Relaxed point defects in HfTi5N5 (C2/m)

Each is one defect in a periodic cell, named by the atoms that it adds and removes. Nearby atoms may have rearranged, and its site needn't be the most stable one. Unless it was free, the lattice is the bulk crystal's, which may come from another functional.

Fe in place of one Hf atom (FeHf7N40Ti40, net moment 3.8 μB), relaxed in LDA:
88
Lattice="9.4604 0 -0.0056 1.9026 8.4885 -5.6583 -1.9026 8.4885 5.6583" pbc="T T T"
Ti 4.636 8.489 -4.782
N 9.462 8.489 -4.699
Ti 2.921 6.406 -3.801
Ti 7.667 8.489 -3.776
Ti 2.921 10.571 -3.801
N 7.587 6.372 -3.735
N 2.846 8.489 -3.744
N 7.587 10.606 -3.735
Ti 0.964 8.489 -2.87
Ti 0.951 4.244 -2.829
Ti 5.67 6.368 -2.835
Ti 5.67 10.609 -2.835
Ti 3.687 4.239 -1.884
N 8.513 4.236 -1.935
N 3.775 6.367 -1.939
Ti 8.416 6.374 -1.894
Ti 3.687 8.489 -1.871
N 8.52 8.489 -1.942
N 3.775 10.61 -1.939
Ti 8.416 10.603 -1.894
Ti 3.687 12.738 -1.884
N 8.513 12.741 -1.935
N 6.661 2.109 -0.966
N 1.915 4.236 -0.97
N 6.647 6.363 -0.974
N 1.917 8.489 -0.973
N 6.647 10.614 -0.974
N 1.915 12.741 -0.97
N 6.661 14.868 -0.966
Ti 1.906 2.095 -0.886
Ti 6.675 4.234 -0.9
Ti 1.94 6.367 -0.898
Ti 6.666 8.489 -0.905
Ti 1.94 10.61 -0.898
Ti 6.675 12.743 -0.9
Ti 1.906 14.882 -0.886
Fe 0 0 0
N 4.73 0 -0.003
N 0 2.088 0
Hf 4.73 2.111 -0.003
Hf 0 4.241 0
N 4.73 4.24 -0.003
N 0 6.361 0
Hf 4.73 6.361 -0.003
Hf 0 8.489 0
N 4.73 8.489 -0.003
N 0 10.616 0
Hf 4.73 10.616 -0.003
Hf 0 12.736 0
N 4.73 12.737 -0.003
N 0 14.889 0
Hf 4.73 14.866 -0.003
Ti 7.555 2.095 0.881
Ti 2.785 4.234 0.894
Ti 7.52 6.367 0.892
Ti 2.794 8.489 0.899
Ti 7.52 10.61 0.892
Ti 2.785 12.743 0.894
Ti 7.555 14.882 0.881
N 2.8 2.109 0.96
N 7.545 4.236 0.964
N 2.814 6.363 0.968
N 7.543 8.489 0.968
N 2.814 10.614 0.968
N 7.545 12.741 0.964
N 2.8 14.868 0.96
N 0.947 4.236 1.929
Ti 5.773 4.239 1.878
Ti 1.044 6.374 1.888
N 5.685 6.367 1.933
N 0.94 8.489 1.937
Ti 5.773 8.489 1.866
Ti 1.044 10.603 1.888
N 5.685 10.61 1.933
N 0.947 12.741 1.929
Ti 5.773 12.738 1.878
Ti -0.951 4.244 2.829
Ti 3.79 6.368 2.829
Ti 3.79 10.609 2.829
Ti -0.964 8.489 2.87
N 1.873 6.372 3.73
N 6.614 8.489 3.738
N 1.873 10.606 3.73
Ti 6.539 6.406 3.795
Ti 1.793 8.489 3.771
Ti 6.539 10.571 3.795
N -0.001 8.489 4.693
Ti 4.824 8.489 4.776

Fe in place of one Ti atom (FeHf8N40Ti39), relaxed in LDA:
88
Lattice="9.4604 0 -0.0056 1.9026 8.4885 -5.6583 -1.9026 8.4885 5.6583" pbc="T T T"
N 6.634 8.49 -5.65
Hf 1.902 8.49 -5.639
Ti 4.715 8.49 -4.779
N 9.467 8.49 -4.656
Ti 2.931 6.392 -3.771
Ti 7.715 8.49 -3.757
Ti 2.931 10.589 -3.771
N 7.598 6.378 -3.729
N 2.811 8.49 -3.707
N 7.598 10.602 -3.729
Ti 0.954 4.247 -2.828
Ti 5.684 6.371 -2.831
Fe 0.953 8.49 -2.828
Ti 5.684 10.609 -2.831
N 8.557 8.49 -1.954
Ti 3.687 4.248 -1.888
N 8.519 4.24 -1.934
N 3.771 6.378 -1.933
Ti 8.438 6.392 -1.891
Ti 3.654 8.49 -1.905
N 3.771 10.602 -1.933
Ti 8.438 10.589 -1.891
Ti 3.687 12.732 -1.888
N 8.519 12.74 -1.934
N 6.655 2.125 -0.959
N 1.919 4.243 -0.973
N 6.657 6.372 -0.977
N 1.901 8.49 -1.007
N 6.657 10.609 -0.977
N 1.919 12.737 -0.973
N 6.655 14.855 -0.959
Ti 1.943 2.117 -0.89
Ti 6.674 4.251 -0.898
Ti 1.933 6.388 -0.913
Ti 6.653 8.49 -0.883
Ti 1.933 10.592 -0.913
Ti 6.674 12.73 -0.897
Ti 1.943 14.864 -0.89
N 0 2.121 0.014
Hf 4.736 2.124 0.001
Hf 0.003 4.246 0.001
N 4.733 4.246 -0.002
N 0.006 6.371 -0.012
Hf 4.73 6.368 -0.005
Hf 0.006 8.49 -0.017
N 4.735 8.49 -0.012
N 0.006 10.609 -0.012
Hf 4.73 10.612 -0.005
Hf 0.003 12.734 0.001
N 4.733 12.734 -0.002
N -0.001 14.86 0.014
Hf 4.736 14.857 0.001
Ti 7.533 2.103 0.91
Ti 2.792 4.241 0.894
Ti 7.523 6.375 0.886
Ti 2.797 8.49 0.907
Ti 7.523 10.605 0.886
Ti 2.792 12.739 0.894
Ti 7.533 14.877 0.91
N 2.809 2.12 0.973
N 7.547 4.249 0.97
N 2.811 6.366 0.956
N 7.55 8.49 0.962
N 2.811 10.614 0.956
N 7.547 12.732 0.97
N 2.809 14.86 0.973
Ti 5.779 4.243 1.884
N 0.948 4.252 1.93
Ti 1.049 6.38 1.878
N 5.685 6.363 1.926
N 0.951 8.49 1.917
Ti 5.775 8.49 1.889
Ti 1.049 10.6 1.878
N 5.685 10.617 1.926
N 0.948 12.728 1.93
Ti 5.779 12.737 1.884
Ti -0.948 4.245 2.83
Ti 3.782 6.376 2.827
Ti -0.949 8.49 2.83
Ti 3.782 10.604 2.827
N 1.879 6.363 3.729
N 6.612 8.49 3.738
N 1.879 10.617 3.729
Ti 6.515 6.38 3.777
Ti 1.788 8.49 3.766
Ti 6.515 10.6 3.777
N 0.014 8.49 4.693
Ti 4.766 8.49 4.747

Fe in place of one N atom (FeHf8N39Ti40), relaxed in LDA:
88
Lattice="9.4604 0 -0.0056 1.9026 8.4885 -5.6583 -1.9026 8.4885 5.6583" pbc="T T T"
Hf 11.345 8.489 -5.656
N 9.354 8.489 -4.794
Ti 4.688 8.489 -4.75
Ti 7.553 8.489 -3.795
N 7.561 6.347 -3.73
Ti 2.922 6.417 -3.717
Ti 2.922 10.56 -3.717
N 7.561 10.63 -3.73
N 2.806 8.489 -3.625
Ti 10.126 8.489 -2.978
Ti 0.952 4.234 -2.819
Ti 5.693 6.322 -2.823
Ti 5.693 10.655 -2.823
Ti 0.952 12.743 -2.819
Ti 4.209 8.489 -1.964
Ti 3.677 4.223 -1.872
N 8.508 4.237 -1.921
N 3.825 6.311 -1.913
Ti 8.414 6.355 -1.888
N 8.442 8.489 -1.932
Ti 8.414 10.622 -1.888
N 3.825 10.666 -1.913
N 8.508 12.74 -1.921
Ti 3.677 12.754 -1.872
Fe 2.229 8.489 -1.674
N 6.628 2.122 -0.977
N 1.913 4.204 -0.957
N 6.663 6.345 -0.954
N 6.663 10.632 -0.954
N 1.913 12.773 -0.957
N 6.628 14.855 -0.977
Ti 1.919 2.111 -0.871
Ti 6.671 4.234 -0.884
Ti 1.914 6.279 -0.863
Ti 6.716 8.489 -0.869
Ti 1.914 10.698 -0.863
Ti 6.671 12.743 -0.884
Ti 1.919 14.866 -0.871
Hf 4.714 2.126 0
N 9.441 2.115 0.018
Hf -0.007 4.23 0.021
N 4.726 4.241 0.009
N 0.01 6.359 -0.011
Hf 4.736 6.361 0.019
Hf 0.025 8.489 -0.008
N 4.795 8.489 0.028
N 0.01 10.618 -0.011
Hf 4.736 10.616 0.019
Hf -0.007 12.747 0.021
N 4.726 12.736 0.009
Hf 4.714 14.851 0
N 9.441 14.862 0.018
Ti 7.491 2.133 0.882
Ti 2.785 4.241 0.912
Ti 7.544 6.359 0.901
Ti 2.821 8.489 0.935
Ti 7.544 10.618 0.901
Ti 2.785 12.736 0.912
Ti 7.491 14.844 0.882
N 2.793 2.132 0.985
N 7.537 4.244 0.978
N 2.817 6.356 0.97
N 7.582 8.489 0.975
N 2.817 10.621 0.97
N 7.537 12.733 0.978
N 2.793 14.845 0.985
N 0.941 4.24 1.945
Ti 5.769 4.25 1.889
Ti 1.046 6.392 1.879
N 5.685 6.366 1.941
N 0.957 8.489 1.923
Ti 5.795 8.489 1.882
Ti 1.046 10.585 1.879
N 5.685 10.611 1.941
N 0.941 12.737 1.945
Ti 5.769 12.727 1.889
Ti 3.77 6.358 2.834
Ti -0.947 8.489 2.831
Ti 3.77 10.619 2.834
N 1.865 6.369 3.736
N 6.609 8.489 3.737
N 1.865 10.608 3.736
Ti 6.503 6.372 3.777
Ti 1.771 8.489 3.783
Ti 6.503 10.605 3.777
N -0.003 8.489 4.702
Ti 4.729 8.489 4.722
N 2.783 8.489 5.646
